Relaxed point defects in Cd2Sn2Sb3As (C2)

Each is one defect in a periodic cell, named by the atoms that it adds and removes. Nearby atoms may have rearranged, and its site needn't be the most stable one. Unless it was free, the lattice is the bulk crystal's, which may come from another functional.

One interstitial C atom (As6CCd12Sb18Sn12, charge +2), relaxed in r2SCAN+rVV10:
49
Lattice="-4.2058 9.6703 -5.7448 4.2058 9.6703 5.7448 5.7251 0 -11.4733" pbc="T T T"
Sb 2.899 11.431 -12.859
Sb 2.612 5.049 -12.436
Cd 0.774 9.662 -12.319
Cd 3.536 13.152 -10.76
Cd 3.753 6.647 -10.354
Sb 1.413 8.146 -10.029
As 4.06 10.715 -9.501
Sn 6.495 3.442 -9.278
Sn 6.486 9.61 -9.34
Sn 6.197 16.286 -9.126
As 4.182 17.923 -8.664
As 4.448 4.938 -8.489
Sn 2.13 9.783 -7.891
Sn 2.301 3.548 -7.848
Sn 2.331 16.289 -7.775
Cd 4.603 12.32 -7.696
Sb 0.074 5.001 -6.953
Sb 7.112 8.168 -7.026
Sb -0.004 11.382 -7.046
Cd 5.001 6.456 -6.402
Cd -2.075 9.577 -6.441
C 5.099 13.493 -5.962
Sb 2.896 1.715 -5.758
Sb 2.904 8.211 -5.684
Sb 3.154 14.505 -5.568
Cd 7.801 9.951 -4.986
Cd 0.799 6.575 -4.752
Cd 0.875 12.852 -4.823
Sb 5.664 11.882 -4.486
Sb -1.197 14.694 -4.31
Sb 5.589 4.964 -4.108
Sb -1.448 8.1 -4.121
Sn 3.576 9.993 -3.595
Sn 3.373 3.322 -3.473
Sn 3.515 16.273 -3.372
As 1.297 4.835 -2.825
As 1.471 11.334 -2.754
As 1.459 17.813 -2.82
Sn -0.603 9.842 -2.075
Sn -0.58 16.33 -2.095
Sn -0.842 3.423 -2.01
Sb 4.327 8.278 -1.383
Cd 2.292 6.378 -0.951
Cd 2.168 12.888 -0.727
Sb 0.168 7.992 -0.082
Sb 0.11 1.762 0.052
Sb 0.078 14.635 0.081
Cd 5.007 9.753 0.918
Sb 2.825 11.398 1.545

One interstitial C atom (As6CCd12Sb18Sn12), loosely relaxed in r2SCAN+rVV10:
49
Lattice="-4.2058 9.6703 -5.7448 4.2058 9.6703 5.7448 5.7251 0 -11.4733" pbc="T T T"
Sb 2.885 4.94 -12.865
Sb 2.975 11.468 -12.858
Cd 0.742 9.821 -12.399
Sb 5.58 14.652 -11.481
Sb 5.81 1.822 -11.346
Cd 3.513 6.737 -10.802
Cd 3.543 12.927 -10.52
Sb 1.396 8.336 -10.035
As 3.679 4.095 -9.54
Sn 6.765 3.585 -9.268
Sn 6.361 16.258 -9.298
Sn 6.37 9.845 -9.231
As 4.301 11.33 -8.557
As 4.338 17.818 -8.616
C 5.071 4.708 -8.521
Sn 2.291 16.32 -7.896
Sn 1.745 3.555 -7.821
Sn 2.252 9.835 -7.824
Sb 7.093 8.199 -7.068
Sb 0.086 11.448 -7.061
Cd 5.164 6.136 -6.864
Cd -2.082 9.761 -6.486
Cd 5.086 12.745 -6.468
Sb 3.02 7.935 -5.866
Sb 2.851 1.876 -5.806
Sb 3.106 14.669 -5.745
Cd 0.821 6.493 -4.877
Cd 1.106 12.911 -4.893
Cd 7.861 9.799 -4.845
Sb 5.656 5.017 -4.295
Sb -1.352 8.159 -4.289
Sb -0.961 14.713 -4.336
Sb 5.565 11.295 -4.135
Sn 3.46 9.583 -3.575
Sn 3.521 3.39 -3.507
Sn 3.444 16.377 -3.517
As 1.459 4.891 -2.853
As 1.47 11.196 -2.901
As 1.46 17.973 -2.858
Sn -0.562 16.444 -2.167
Sn -0.588 3.42 -2.116
Sn -0.631 9.807 -2.148
Sb 4.273 8.142 -1.316
Sb 3.8 14.749 -1.254
Cd 2.159 6.382 -0.794
Cd 1.831 12.793 -0.81
Sb 0.102 8.15 0.041
Cd 5.003 9.83 0.815
Sb 2.811 11.451 1.462

One interstitial C atom (As6CCd12Sb18Sn12, charge -2), loosely relaxed in r2SCAN+rVV10:
49
Lattice="-4.2058 9.6703 -5.7448 4.2058 9.6703 5.7448 5.7251 0 -11.4733" pbc="T T T"
Sb 2.959 4.862 -12.874
Sb 2.796 11.289 -12.588
Cd 0.613 9.615 -12.106
Sb 5.588 14.717 -11.514
Sb 5.76 8.191 -11.339
Cd 3.781 6.329 -10.578
Cd 3.733 12.895 -10.499
C 4.724 1.956 -10.289
Sb 1.52 7.99 -10.03
Sn 6.349 16.174 -9.219
Sn 6.413 9.859 -9.093
Sn 5.794 3.191 -8.833
As 4.331 11.348 -8.452
As 4.3 17.518 -8.284
As 4.24 5.197 -8.208
Sn 2.197 3.572 -7.902
Sn 2.275 9.77 -7.948
Sn 2.093 16.142 -7.811
Sb -0.002 11.281 -7.277
Sb 7.427 8.268 -6.962
Cd -2.215 9.556 -6.727
Cd 4.97 12.857 -6.33
Cd 5.105 6.849 -6.249
Sb 2.724 1.744 -5.776
Sb 2.9 8.421 -5.566
Sb 2.685 14.411 -5.627
Cd 0.724 6.707 -5.139
Cd 0.458 12.75 -4.889
Cd 8.615 9.399 -4.596
Sb 6.664 11.57 -4.434
Sb 5.719 4.899 -4.307
Sb -1.527 8.24 -4.3
Sn 3.445 3.399 -3.617
Sn 3.725 10.361 -3.594
Sn 3.406 16.221 -3.569
As 1.446 5.077 -3.151
As 1.276 11.29 -2.867
As 1.292 17.626 -2.926
Sn -0.616 3.547 -2.615
Sn -0.848 15.991 -2.556
Sn -0.736 9.835 -2.089
Sb 4.154 8.218 -1.58
Sb 4.062 14.588 -1.381
Cd 2.034 6.448 -0.928
Cd 1.813 12.918 -0.885
Sb 0.439 2.189 -0.436
Cd 4.924 9.54 0.78
Sb 2.089 4.257 0.918
Sb 2.774 11.342 1.225

One interstitial C atom (As6CCd12Sb18Sn12, charge -1, atomic moments summing to 0.5 μB), loosely relaxed in r2SCAN+rVV10:
49
Lattice="-4.2058 9.6703 -5.7448 4.2058 9.6703 5.7448 5.7251 0 -11.4733" pbc="T T T"
Sb 2.905 5.034 -12.888
Sb 3.004 11.407 -12.859
Cd 0.722 9.834 -12.443
Sb 5.536 14.628 -11.515
Sb 5.765 8.054 -11.376
Sb 5.812 1.851 -11.329
Cd 3.42 6.682 -10.619
Cd 3.511 12.867 -10.516
Sb 1.352 8.411 -10.057
As 3.677 4.247 -9.531
Sn 6.356 16.238 -9.361
Sn 6.756 3.584 -9.208
Sn 6.381 9.828 -9.249
As 4.332 17.787 -8.627
C 5.158 4.798 -8.517
As 4.319 11.317 -8.539
Sn 2.284 16.286 -7.888
Sn 1.816 3.553 -7.836
Sn 2.249 9.836 -7.813
Sb 0.097 11.475 -7.058
Sb 7.151 8.257 -7.048
Cd 5.22 6.208 -6.88
Cd -2.09 9.806 -6.505
Cd 5.151 12.8 -6.506
Sb 3.007 7.912 -5.871
Sb 2.824 1.84 -5.809
Sb 3.112 14.648 -5.729
Cd 0.792 6.47 -4.889
Cd 7.877 9.838 -4.8
Cd 1.107 12.896 -4.849
Sb 5.658 5.015 -4.319
Sb -1.363 8.169 -4.323
Sb -0.966 14.691 -4.334
Sb 5.573 11.331 -4.156
Sn 3.48 9.596 -3.611
Sn 3.52 3.383 -3.531
Sn 3.466 16.383 -3.516
As 1.449 4.874 -2.86
As 1.456 11.149 -2.877
As 1.468 17.962 -2.853
Sn -0.563 16.439 -2.184
Sn -0.62 3.425 -2.112
Sn -0.62 9.72 -2.11
Sb 4.258 8.13 -1.345
Sb 3.823 14.715 -1.282
Cd 2.146 6.364 -0.789
Cd 1.82 12.802 -0.823
Cd 4.976 9.794 0.815
Sb 2.809 11.454 1.448

One interstitial C atom (As6CCd12Sb18Sn12, charge +1, atomic moments summing to 0.5 μB), loosely relaxed in r2SCAN+rVV10:
49
Lattice="-4.2058 9.6703 -5.7448 4.2058 9.6703 5.7448 5.7251 0 -11.4733" pbc="T T T"
Sb 2.906 11.421 -12.838
Cd 0.764 9.662 -12.301
Cd 3.624 13.146 -10.763
Cd 3.71 6.559 -10.46
Sb 1.416 8.121 -10.026
As 4.067 10.7 -9.487
Sn 6.466 3.418 -9.266
Sn 6.49 9.604 -9.347
Sn 6.256 16.363 -9.117
As 4.192 17.961 -8.683
As 4.425 4.932 -8.51
Sn 2.292 3.527 -7.853
Sn 2.149 9.748 -7.881
Sn 2.364 16.3 -7.778
Cd 4.565 12.356 -7.696
Sb 0.038 11.397 -7.063
Sb 0.067 4.987 -6.96
Sb 7.116 8.187 -7.016
Sb 6.776 14.657 -6.792
Cd -2.089 9.655 -6.453
Cd 5.008 6.455 -6.438
C 5.011 13.512 -5.938
Sb 2.897 1.725 -5.741
Sb 2.907 8.181 -5.661
Sb 3.071 14.545 -5.541
Cd 7.706 10.018 -4.966
Cd 0.864 12.84 -4.803
Cd 0.797 6.531 -4.744
Sb 5.556 11.887 -4.463
Sb -1.222 14.663 -4.274
Sb -1.397 8.161 -4.176
Sb 5.681 4.982 -4.144
Sn 3.473 3.348 -3.496
Sn 3.586 9.932 -3.546
Sn 3.49 16.291 -3.354
As 1.388 4.825 -2.828
As 1.441 17.838 -2.795
As 1.481 11.306 -2.748
Sn -0.596 9.831 -2.069
Sn -0.585 16.328 -2.082
Sn -0.812 3.484 -2.048
Sb 4.335 8.224 -1.356
Cd 2.29 6.346 -0.908
Cd 2.165 12.867 -0.728
Sb 0.156 7.967 -0.076
Sb 0.053 1.781 0.036
Sb 0.132 14.679 0.102
Cd 5.005 9.742 0.912
Sb 2.835 11.395 1.553

One interstitial Co atom (As6Cd12CoSb18Sn12, charge +3, atomic moments summing to 1.8 μB), loosely relaxed in r2SCAN+rVV10:
49
Lattice="-4.2058 9.6703 -5.7448 4.2058 9.6703 5.7448 5.7251 0 -11.4733" pbc="T T T"
Sb 2.863 11.405 -12.893
Cd 0.757 9.651 -12.312
Sb 5.661 8.008 -11.504
Cd 3.59 12.981 -10.733
Cd 3.528 6.364 -10.546
Sb 1.394 8.122 -10.058
Sn 6.4 9.661 -9.352
Sn 6.427 3.425 -9.286
Sn 6.303 16.372 -9.294
As 4.155 11.026 -8.997
As 4.224 17.867 -8.623
As 4.367 4.924 -8.522
Sn 2.125 9.732 -7.888
Sn 2.316 3.435 -7.773
Sn 2.268 16.27 -7.84
Cd 4.878 12.579 -7.176
Sb 7.02 14.612 -7.182
Sb 7.094 8.216 -7.057
Sb 0.012 11.415 -7.062
Sb 0.054 4.966 -7.01
Cd -2.108 9.654 -6.558
Cd 4.988 6.477 -6.49
Sb 2.9 8.194 -5.668
Sb 2.972 14.547 -5.664
Sb 2.894 1.688 -5.648
Co 5.473 14.093 -5.249
Cd 7.792 9.818 -4.885
Cd 0.804 6.499 -4.807
Cd 0.809 12.865 -4.813
Sb 5.698 4.975 -4.251
Sb -1.363 8.201 -4.302
Sb 5.726 11.699 -4.342
Sn 3.564 9.944 -3.557
Sn 3.501 3.371 -3.483
Sn 3.443 16.231 -3.428
As 1.431 4.887 -2.832
As 1.441 11.327 -2.782
As 1.396 17.799 -2.825
Sn -0.619 3.353 -2.159
Sn -0.634 9.811 -2.127
Sn -0.646 16.285 -2.119
Sb 4.261 8.229 -1.418
Cd 2.145 6.464 -0.844
Cd 2.133 12.886 -0.783
Sb 0.029 1.745 0.041
Sb 0.039 14.619 0.043
Cd 4.98 9.646 0.868
Sb 2.921 5.005 1.417
Sb 2.83 11.368 1.436

One interstitial Co atom (As6Cd12CoSb18Sn12, charge +1, atomic moments summing to 1.8 μB), loosely relaxed in r2SCAN+rVV10:
49
Lattice="-4.2058 9.6703 -5.7448 4.2058 9.6703 5.7448 5.7251 0 -11.4733" pbc="T T T"
Sb 2.879 11.42 -12.912
Cd 0.775 9.672 -12.305
Sb 5.65 8.011 -11.525
Sb 5.734 1.743 -11.444
Cd 3.576 13.036 -10.751
Cd 3.516 6.365 -10.571
Sb 1.393 8.114 -10.05
Sn 6.376 9.669 -9.361
Sn 6.419 3.44 -9.308
Sn 6.286 16.406 -9.301
As 4.15 11.049 -9.017
As 4.21 17.876 -8.621
As 4.368 4.924 -8.533
Sn 2.138 9.757 -7.9
Sn 2.305 3.454 -7.799
Sn 2.252 16.3 -7.83
Cd 4.892 12.618 -7.207
Sb 7.037 14.62 -7.217
Sb 7.092 8.212 -7.076
Sb 0.025 11.405 -7.089
Sb 0.074 4.983 -7.028
Cd -2.121 9.694 -6.561
Cd 4.981 6.496 -6.495
Sb 2.903 1.698 -5.675
Sb 2.893 8.209 -5.673
Sb 2.972 14.557 -5.664
Co 5.46 14.123 -5.271
Cd 7.758 9.848 -4.89
Cd 0.795 6.529 -4.807
Cd 0.803 12.881 -4.83
Sb 5.691 11.698 -4.358
Sb -1.379 8.206 -4.303
Sb 5.668 4.989 -4.233
Sn 3.548 9.977 -3.564
Sn 3.487 3.384 -3.497
Sn 3.427 16.261 -3.433
As 1.412 4.871 -2.846
As 1.436 11.341 -2.784
As 1.388 17.817 -2.838
Sn -0.643 3.352 -2.181
Sn -0.64 9.839 -2.141
Sn -0.648 16.319 -2.144
Sb 4.247 8.243 -1.429
Cd 2.128 6.48 -0.869
Cd 2.134 12.927 -0.785
Sb 0.036 14.648 0.024
Cd 4.982 9.693 0.848
Sb 2.906 5.008 1.405
Sb 2.798 11.352 1.422

One interstitial Co atom (As6Cd12CoSb18Sn12, charge -1), loosely relaxed in r2SCAN+rVV10:
49
Lattice="-4.2058 9.6703 -5.7448 4.2058 9.6703 5.7448 5.7251 0 -11.4733" pbc="T T T"
Sb 2.841 11.307 -12.925
Sb 3.063 4.508 -12.475
Cd 0.605 9.728 -12.285
Sb 5.682 8.154 -11.501
Sb 5.754 14.674 -11.361
Sb 5.423 1.906 -11.315
Cd 3.713 12.832 -10.767
Cd 3.712 6.421 -10.51
Co 3.983 3.655 -10.104
Sb 1.463 8.082 -10.147
Sb 1.557 14.505 -10.037
Sn 6.303 9.833 -9.301
Sn 6.403 3.518 -9.152
Sn 6.419 16.051 -8.923
As 4.162 11.262 -8.66
As 4.328 17.642 -8.481
As 4.429 5.1 -8.312
Sn 2.383 3.424 -8.008
Sn 2.124 9.722 -7.952
Sn 2.223 16.185 -7.88
Sb 7.118 8.035 -7.286
Sb -0.127 11.302 -7.194
Cd 4.839 12.741 -6.614
Cd -2.309 9.64 -6.459
Cd 4.923 6.695 -6.183
Sb 2.709 1.732 -5.753
Sb 2.852 14.522 -5.682
Sb 2.774 8.319 -5.591
Cd 0.722 6.449 -5.017
Cd 8.023 9.204 -4.959
Cd 0.774 12.734 -4.959
Sb 6.345 11.459 -4.561
Sb -1.297 14.533 -4.428
Sb -1.505 8.053 -4.314
Sn 3.46 3.383 -3.582
Sn 3.707 10.177 -3.582
Sn 3.474 16.245 -3.519
As 1.433 4.931 -2.924
As 1.39 11.291 -2.85
As 1.389 17.778 -2.853
Sn -0.524 3.277 -2.342
Sn -0.663 9.782 -2.262
Sn -0.584 16.145 -2.235
Sb 4.213 8.136 -1.586
Sb 4.249 14.49 -1.467
Cd 1.972 12.917 -0.872
Cd 2.082 6.474 -0.833
Cd 4.895 9.495 0.743
Sb 2.804 11.311 1.281

One interstitial Co atom (As6Cd12CoSb18Sn12, atomic moments summing to 1.1 μB), loosely relaxed in r2SCAN+rVV10:
49
Lattice="-4.2058 9.6703 -5.7448 4.2058 9.6703 5.7448 5.7251 0 -11.4733" pbc="T T T"
Sb 2.872 11.406 -12.915
Cd 0.752 9.667 -12.305
Sb 5.608 7.975 -11.523
Sb 5.716 1.782 -11.435
Cd 3.611 13.033 -10.771
Cd 3.468 6.29 -10.57
Sb 1.374 8.083 -10.058
Sn 6.37 9.657 -9.378
Sn 6.425 3.458 -9.293
Sn 6.307 16.386 -9.269
As 4.13 11.014 -9.055
As 4.211 17.846 -8.617
As 4.399 4.957 -8.492
Sn 2.126 9.737 -7.915
Sn 2.322 3.48 -7.823
Sn 2.258 16.273 -7.773
Cd 4.828 12.609 -7.252
Sb 6.993 14.558 -7.211
Sb 7.091 8.228 -7.073
Sb 0.026 11.408 -7.096
Sb 0.077 4.984 -7.033
Cd -2.142 9.728 -6.533
Cd 4.985 6.52 -6.444
Sb 2.881 1.704 -5.691
Sb 2.894 8.237 -5.659
Sb 2.994 14.515 -5.613
Co 5.419 14.1 -5.339
Cd 7.768 9.842 -4.87
Cd 0.815 6.523 -4.813
Cd 0.796 12.878 -4.823
Sb 5.74 11.75 -4.401
Sb -1.374 8.197 -4.312
Sb 5.719 4.992 -4.218
Sn 3.589 10.024 -3.563
Sn 3.529 3.383 -3.522
Sn 3.396 16.257 -3.433
As 1.47 4.871 -2.859
As 1.431 11.33 -2.779
As 1.38 17.856 -2.817
Sn -0.621 3.404 -2.183
Sn -0.642 9.819 -2.14
Sn -0.646 16.338 -2.142
Sb 4.255 8.241 -1.448
Cd 2.123 6.498 -0.872
Cd 2.137 12.922 -0.789
Sb 0.06 14.668 0.019
Cd 4.95 9.694 0.844
Sb 2.91 5.023 1.402
Sb 2.786 11.37 1.444

One interstitial Co atom (As6Cd12CoSb18Sn12, charge +2, atomic moments summing to 2.4 μB), loosely relaxed in r2SCAN+rVV10:
49
Lattice="-4.2058 9.6703 -5.7448 4.2058 9.6703 5.7448 5.7251 0 -11.4733" pbc="T T T"
Sb 2.861 11.418 -12.907
Cd 0.75 9.677 -12.315
Sb 5.647 8.018 -11.516
Sb 5.743 1.759 -11.441
Cd 3.592 13.014 -10.753
Cd 3.51 6.382 -10.558
Sb 1.373 8.129 -10.061
Sn 6.383 9.675 -9.361
Sn 6.414 3.445 -9.297
Sn 6.297 16.388 -9.298
As 4.145 11.041 -9.017
As 4.221 17.871 -8.625
As 4.359 4.939 -8.529
Sn 2.123 9.753 -7.905
Sn 2.303 3.455 -7.8
Sn 2.258 16.288 -7.841
Cd 4.889 12.597 -7.201
Sb 7.044 14.614 -7.205
Sb 7.084 8.224 -7.07
Sb 0.013 11.423 -7.082
Sb 0.054 4.982 -7.032
Cd -2.119 9.686 -6.56
Cd 4.973 6.499 -6.49
Sb 2.883 1.707 -5.67
Sb 2.885 8.215 -5.677
Sb 2.976 14.567 -5.663
Co 5.481 14.101 -5.274
Cd 7.781 9.832 -4.889
Cd 0.794 6.521 -4.822
Cd 0.81 12.892 -4.832
Sb 5.711 11.69 -4.355
Sb 5.691 4.986 -4.253
Sb -1.377 8.209 -4.31
Sn 3.547 9.971 -3.563
Sn 3.498 3.387 -3.501
Sn 3.414 16.263 -3.432
As 1.431 4.893 -2.851
As 1.426 11.341 -2.792
As 1.379 17.824 -2.833
Sn -0.616 3.365 -2.18
Sn -0.645 9.828 -2.14
Sn -0.66 16.312 -2.136
Sb 4.253 8.238 -1.433
Cd 2.131 6.482 -0.856
Cd 2.13 12.91 -0.794
Sb 0.041 14.643 0.024
Cd 4.967 9.673 0.848
Sb 2.906 5.013 1.408
Sb 2.809 11.371 1.425

One interstitial Fe atom (As6Cd12FeSb18Sn12, charge +2, atomic moments summing to 3.5 μB), loosely relaxed in r2SCAN+rVV10:
49
Lattice="-4.2058 9.6703 -5.7448 4.2058 9.6703 5.7448 5.7251 0 -11.4733" pbc="T T T"
Sb 2.888 4.959 -12.862
Sb 2.901 11.378 -12.916
Cd 0.751 9.681 -12.317
Sb 5.67 14.649 -11.474
Sb 5.71 1.766 -11.421
Cd 3.699 6.458 -10.653
Cd 3.649 12.838 -10.654
Sb 1.591 8.214 -10.088
Sn 6.395 3.436 -9.261
Sn 6.36 9.87 -9.268
Sn 6.332 16.283 -9.266
As 4.356 4.947 -8.584
As 4.323 11.387 -8.552
As 4.28 17.781 -8.584
Sn 2.248 16.21 -7.985
Sn 2.397 3.338 -7.933
Sn 2.255 9.884 -7.933
Sb 7.077 8.139 -7.18
Sb 0.043 11.401 -7.131
Cd 4.917 6.507 -6.499
Cd -2.138 9.749 -6.523
Cd 4.966 12.938 -6.511
Sb 2.74 8.122 -5.775
Sb 2.898 1.72 -5.689
Sb 2.862 14.682 -5.629
Cd 0.659 6.26 -5.038
Cd 7.92 9.59 -4.969
Cd 0.737 12.883 -4.875
Sb 5.708 4.885 -4.367
Sb -1.375 8.095 -4.407
Sb 5.709 11.311 -4.294
Fe 3.415 12.648 -3.744
Sn 3.488 3.412 -3.506
Sn 3.482 9.669 -3.523
Sn 3.528 16.458 -3.529
As 1.39 4.887 -2.897
As 1.511 11.325 -2.785
As 1.427 17.869 -2.827
Sn -0.677 9.775 -2.251
Sn -0.645 3.38 -2.171
Sn -0.609 16.307 -2.219
Sb 4.207 14.439 -1.676
Sb 4.263 8.068 -1.354
Cd 2.041 6.446 -0.865
Cd 2.013 12.915 -0.664
Sb 0.026 8.219 -0.006
Cd 5.013 9.664 0.806
Sb 2.861 4.969 1.384
Sb 2.881 11.36 1.443

One interstitial Fe atom (As6Cd12FeSb18Sn12, charge +4, atomic moments summing to 3.6 μB), relaxed in r2SCAN+rVV10:
49
Lattice="-4.2058 9.6703 -5.7448 4.2058 9.6703 5.7448 5.7251 0 -11.4733" pbc="T T T"
Sb 2.857 4.948 -12.885
Sb 2.859 11.378 -12.903
Cd 0.747 9.621 -12.34
Sb 5.671 1.7 -11.461
Sb 5.658 14.607 -11.497
Cd 3.651 6.426 -10.673
Cd 3.617 12.829 -10.656
Sb 1.559 8.183 -10.096
Sn 6.361 3.361 -9.303
Sn 6.33 9.818 -9.311
Sn 6.318 16.249 -9.303
As 4.322 4.899 -8.641
As 4.271 11.32 -8.607
As 4.252 17.752 -8.6
Sn 2.199 16.202 -8.002
Sn 2.342 3.342 -7.893
Sn 2.2 9.833 -7.924
Sb 7.032 8.147 -7.175
Sb 0.003 11.396 -7.129
Cd 4.924 6.427 -6.579
Cd -2.151 9.7 -6.57
Cd 4.968 12.864 -6.622
Sb 2.769 8.064 -5.804
Sb 2.896 1.674 -5.706
Sb 2.901 14.624 -5.676
Cd 0.685 6.335 -4.893
Cd 7.859 9.576 -4.947
Cd 0.74 12.891 -4.912
Sb 5.686 4.883 -4.383
Sb -1.398 8.129 -4.41
Sb 5.63 11.366 -4.298
Fe 3.442 12.83 -3.601
Sn 3.493 16.396 -3.553
Sn 3.475 3.37 -3.53
Sn 3.505 9.585 -3.545
As 1.376 4.831 -2.875
As 1.568 11.312 -2.895
As 1.393 17.816 -2.848
Sn -0.689 3.331 -2.191
Sn -0.69 9.799 -2.246
Sn -0.66 16.277 -2.209
Sb 4.182 14.512 -1.546
Sb 4.217 8.049 -1.316
Cd 2.014 6.381 -0.85
Cd 1.989 12.858 -0.721
Sb -0.004 8.181 -0.048
Cd 4.999 9.646 0.82
Sb 2.84 4.941 1.392
Sb 2.853 11.335 1.405

One interstitial Fe atom (As6Cd12FeSb18Sn12, atomic moments summing to 2.2 μB), loosely relaxed in r2SCAN+rVV10:
49
Lattice="-4.2058 9.6703 -5.7448 4.2058 9.6703 5.7448 5.7251 0 -11.4733" pbc="T T T"
Sb 2.891 11.303 -12.89
Sb 3.05 4.604 -12.495
Cd 0.653 9.695 -12.349
Sb 5.676 1.849 -11.445
Cd 3.743 12.907 -10.773
Cd 3.708 6.55 -10.582
Fe 3.887 3.485 -10.104
Sb 1.466 8.154 -10.134
Sb 1.556 14.532 -10.06
Sn 6.328 9.856 -9.302
Sn 6.541 3.43 -9.215
Sn 6.321 16.074 -8.988
As 4.239 11.345 -8.671
As 4.291 17.763 -8.624
As 4.468 5.043 -8.488
Sn 2.174 3.403 -8.028
Sn 2.162 9.852 -8.001
Sn 2.229 16.285 -7.961
Sb 7.14 8.174 -7.197
Sb -0.089 11.346 -7.19
Cd 4.882 12.778 -6.559
Cd -2.219 9.608 -6.465
Cd 5.001 6.605 -6.331
Sb 2.798 1.762 -5.81
Sb 2.763 8.177 -5.802
Sb 2.915 14.644 -5.772
Cd 0.677 6.463 -5.026
Cd 0.866 12.855 -5.045
Cd 7.851 9.614 -4.916
Sb -1.232 14.59 -4.399
Sb -1.508 8.026 -4.292
Sb 5.609 11.242 -4.323
Sn 3.481 3.388 -3.6
Sn 3.465 16.307 -3.551
Sn 3.402 9.736 -3.53
As 1.449 4.934 -2.98
As 1.386 11.311 -2.945
As 1.413 17.839 -2.89
Sn -0.549 3.366 -2.334
Sn -0.648 9.781 -2.279
Sn -0.596 16.268 -2.233
Sb 4.148 14.556 -1.467
Sb 4.184 8.071 -1.403
Cd 1.975 12.871 -0.899
Cd 2.032 6.374 -0.837
Sb 0.03 8.195 -0.047
Sb 0.054 14.7 0.018
Cd 4.96 9.659 0.763
Sb 2.806 11.363 1.311

One interstitial Fe atom (As6Cd12FeSb18Sn12, charge -2, atomic moments summing to 2.1 μB), relaxed in r2SCAN+rVV10:
49
Lattice="-4.2058 9.6703 -5.7448 4.2058 9.6703 5.7448 5.7251 0 -11.4733" pbc="T T T"
Sb 2.851 11.274 -12.9
Cd 0.592 9.677 -12.362
Sb 3.022 4.383 -12.269
Sb 5.74 14.762 -11.421
Cd 3.722 12.913 -10.829
Cd 3.709 6.483 -10.54
Sb 1.457 8.123 -10.161
Fe 4.043 3.388 -10.028
Sb 1.546 14.545 -10.049
Sn 6.354 9.833 -9.332
Sn 6.465 3.44 -9.177
Sn 6.316 16.032 -8.887
As 4.226 11.289 -8.767
As 4.25 17.78 -8.669
As 4.319 5.067 -8.358
Sn 2.211 9.771 -7.994
Sn 2.15 16.364 -7.98
Sn 2.24 3.395 -7.933
Sb 7.147 8.166 -7.205
Sb 0.014 11.324 -7.206
Cd 4.642 12.937 -6.786
Cd -2.043 9.536 -6.497
Cd 4.98 6.662 -6.287
Sb 2.711 14.657 -5.806
Sb 2.75 1.704 -5.731
Sb 2.828 8.302 -5.652
Cd 0.747 6.486 -5.049
Cd 7.99 9.661 -4.991
Cd 0.728 12.802 -4.945
Sb 5.995 11.653 -4.652
Sb -1.502 7.966 -4.28
Sn 3.476 3.377 -3.573
Sn 3.484 16.235 -3.583
Sn 3.659 10.099 -3.533
As 1.4 4.878 -2.991
As 1.361 11.301 -2.888
As 1.452 17.789 -2.9
Sn -0.68 9.777 -2.313
Sn -0.589 16.251 -2.255
Sn -0.563 3.276 -2.237
Sb 4.081 8.126 -1.499
Sb 4.148 14.52 -1.452
Cd 1.981 6.379 -0.89
Cd 1.889 12.912 -0.876
Sb -0.029 8.176 -0.064
Sb 0.19 1.727 0.005
Cd 4.892 9.557 0.757
Sb 2.87 4.931 1.334
Sb 2.81 11.375 1.305

One interstitial Fe atom (As6Cd12FeSb18Sn12, charge -1, atomic moments summing to 2.8 μB), loosely relaxed in r2SCAN+rVV10:
49
Lattice="-4.2058 9.6703 -5.7448 4.2058 9.6703 5.7448 5.7251 0 -11.4733" pbc="T T T"
Sb 2.912 11.291 -12.9
Cd 0.639 9.666 -12.455
Sb 3.107 4.333 -12.139
Cd 3.75 12.973 -10.842
Cd 3.644 6.598 -10.59
Sb 1.408 8.198 -10.151
Sb 1.549 14.545 -10.014
Fe 4.014 3.215 -9.934
Sn 6.56 3.374 -9.254
Sn 6.35 9.806 -9.322
As 4.226 11.287 -8.809
Sn 6.205 16.012 -8.831
As 4.206 17.847 -8.785
As 4.399 5.026 -8.515
Sn 2.18 9.834 -7.986
Sn 2.167 16.42 -7.991
Sn 2.203 3.435 -7.929
Sb 7.125 8.238 -7.12
Sb -0.042 11.331 -7.149
Cd 4.789 12.943 -6.886
Cd -2.032 9.412 -6.485
Cd 5.036 6.53 -6.372
Sb 2.83 14.67 -5.886
Sb 2.816 1.708 -5.778
Sb 2.825 8.17 -5.782
Cd 0.697 6.497 -4.992
Cd 0.811 12.904 -4.993
Cd 7.777 9.92 -4.933
Sb 5.537 11.583 -4.451
Sb -1.556 7.916 -4.204
Sn 3.496 3.343 -3.575
Sn 3.498 9.823 -3.561
Sn 3.47 16.242 -3.615
As 1.441 4.871 -2.995
As 1.402 11.32 -2.958
As 1.435 17.789 -2.933
Sn -0.631 9.767 -2.319
Sn -0.532 3.311 -2.205
Sn -0.612 16.313 -2.174
Sb 4.112 8.137 -1.403
Sb 4.152 14.59 -1.44
Cd 2.012 6.344 -0.885
Cd 1.97 12.872 -0.896
Sb 0.019 8.17 -0.073
Sb 0.202 1.675 0.004
Sb 0.099 14.746 0.041
Cd 4.923 9.68 0.796
Sb 2.929 4.99 1.385
Sb 2.793 11.403 1.365
